Relaxed structures from a DFT study of the aqueous half-reaction [RuOF5]⁻ + 2 H⁺ + 2 e⁻ ⇌ [RuF5(H2O)]⁻

They can include metastable forms and fragments. Learned potentials proposed many of the starting structures.

A dissolved species (5 F, 1 O and 1 Ru atoms, charge -1, triplet), relaxed in B3LYP-D4 in a continuum of water:
7
pbc="F F F"
Ru -0.086 -0.067 -0.032
F 1.189 -1.165 -0.917
F -1.243 1.121 0.901
F 1.392 1.066 0.518
F -0.141 1.064 -1.526
F 0.261 -0.969 1.572
O -1.372 -1.051 -0.517

A dissolved species (5 F, 1 O and 1 Ru atoms, charge -1, triplet), relaxed in B3LYP-D4 in a continuum of water:
7
pbc="F F F"
Ru 0.057 -0.09 0.025
F -0.954 1.497 -0.435
F -1.538 -0.716 0.82
F 1.516 0.749 -0.833
F 0.474 0.805 1.635
F -0.495 -0.77 -1.647
O 0.94 -1.476 0.435

A dissolved species (5 F, 1 O and 1 Ru atoms, charge -1, singlet), relaxed in B3LYP-D4 in a continuum of water:
7
pbc="F F F"
Ru -0.022 -0.165 -0.035
F 0.981 -0.397 1.579
F -1.607 0.065 1.011
F 1.62 0.042 -0.995
F -0.964 0.502 -1.56
F 0.227 1.695 0.347
O -0.235 -1.742 -0.347

A dissolved species with 12 outer waters (5 F, 24 H, 13 O and 1 Ru atoms, charge -1, singlet), relaxed in B3LYP-D4 in a continuum of water:
43
pbc="F F F"
Ru 2.801 1.334 0.396
F 3.43 2.19 1.978
F 4.394 2.086 -0.351
F 3.833 -0.168 1.038
F 1.888 3.003 0.083
F 1.36 0.791 1.512
O 2.309 0.613 -0.969
O 2.624 -1.918 2.862
H 3.076 -1.306 2.248
H 3.262 -2.632 3.018
O -0.593 -0.183 -1.09
H -0.88 -0.249 -0.144
H -0.011 -0.968 -1.217
O -6.168 -0.163 1.548
H -5.415 -0.59 1.078
H -6.814 0.03 0.852
O 0.366 -2.738 1.584
H 0.114 -3.611 1.921
H 1.185 -2.483 2.085
O -3.983 -1.367 0.326
H -3.765 -0.979 -0.559
H -4.12 -2.313 0.165
O -3.151 -0.141 -1.982
H -3.298 -0.595 -2.826
H -2.181 -0.235 -1.79
O 0.996 -2.443 -1.055
H 0.762 -2.652 -0.114
H 0.7 -3.207 -1.572
O 3.757 -2.055 -1.114
H 2.784 -2.204 -1.104
H 3.923 -1.515 -0.322
O -1.505 -0.66 1.45
H -2.377 -1.011 1.165
H -0.928 -1.444 1.588
O 3.328 5.433 0.076
H 2.823 4.599 0.079
H 2.707 6.093 0.42
O 0.002 2.33 -1.964
H -0.129 1.409 -1.628
H 0.523 2.769 -1.269
O -2.788 2.704 -2.177
H -1.81 2.693 -2.085
H -3.028 1.755 -2.14

A dissolved species with 12 outer waters (5 F, 24 H, 13 O and 1 Ru atoms, charge -1, singlet), relaxed in B3LYP-D4 in a continuum of water:
43
pbc="F F F"
Ru 0.56 0.853 -1.776
F -0.647 1.932 -0.713
F 0.956 0.048 -0.102
F -1.005 -0.268 -1.911
F 1.828 2.202 -1.361
F -0.11 1.965 -3.181
O 1.47 -0.087 -2.726
O 6.404 -2.437 -1.49
H 6.527 -2.581 -2.44
H 5.478 -2.109 -1.407
O -1.899 4.712 1.986
H -2.662 4.079 1.992
H -1.722 4.903 2.919
O -2.551 6.949 0.506
H -3.361 7.316 0.889
H -2.344 6.162 1.065
O -1.242 -1.097 2.258
H -0.574 -1.779 1.999
H -1.491 -1.318 3.168
O 2.097 -3.083 -2.57
H 2.37 -4.012 -2.532
H 1.211 -3.055 -2.12
O 0.567 -2.93 1.346
H 1.508 -2.612 1.413
H 0.551 -3.803 1.765
O 3.074 -1.935 1.457
H 3.734 -2.534 1.837
H 3.368 -1.783 0.523
O -0.297 -2.927 -1.282
H -0.633 -2.028 -1.454
H -0.016 -2.92 -0.337
O 3.798 -1.543 -1.15
H 3.166 -2.083 -1.698
H 3.675 -0.624 -1.435
O -3.369 1.445 -0.274
H -3.385 0.49 -0.015
H -2.431 1.627 -0.473
O -3.316 -1.195 0.489
H -2.59 -1.202 1.163
H -4.111 -1.468 0.971
O -3.979 2.945 1.899
H -4.816 3.394 1.707
H -3.792 2.389 1.095

A dissolved species with 12 outer waters (5 F, 24 H, 13 O and 1 Ru atoms, charge -1, triplet), relaxed in B3LYP-D4 in a continuum of water:
43
pbc="F F F"
Ru 0.719 -1.468 3.503
F 1.105 0.164 2.535
F 0.433 -3.011 4.551
F 1.9 -0.818 4.895
F -0.612 -0.563 4.444
F 2.294 -2.215 2.802
O -0.268 -2.031 2.255
O -1.836 0.26 -3.404
H -1.171 -0.232 -3.909
H -1.796 -0.116 -2.489
O 0.17 2.652 1.378
H 0.413 1.878 1.915
H 0.686 2.542 0.548
O 0.983 -0.472 -0.262
H 1.001 -0.201 0.673
H 1.31 -1.41 -0.242
O -0.57 -4.465 0.171
H -1.36 -3.867 0.196
H -0.708 -5.036 -0.599
O -1.711 -0.481 -0.761
H -0.736 -0.52 -0.594
H -1.979 0.4 -0.399
O -0.991 2.726 -2.46
H -0.112 2.531 -2.06
H -1.258 1.881 -2.897
O -0.82 4.826 -4.227
H -0.233 4.541 -4.943
H -0.862 4.05 -3.615
O 1.359 2.091 -1.113
H 1.382 1.115 -0.973
H 2.245 2.342 -1.414
O -2.728 -2.778 0.268
H -2.4 -1.9 -0.06
H -2.961 -2.628 1.196
O 1.765 -3.052 0.039
H 2.102 -3.019 0.95
H 0.925 -3.575 0.094
O -2.227 2.122 0.021
H -1.922 2.441 -0.858
H -1.455 2.31 0.604
O 3.672 1.025 1.578
H 3.402 1.264 0.678
H 2.852 0.698 1.987
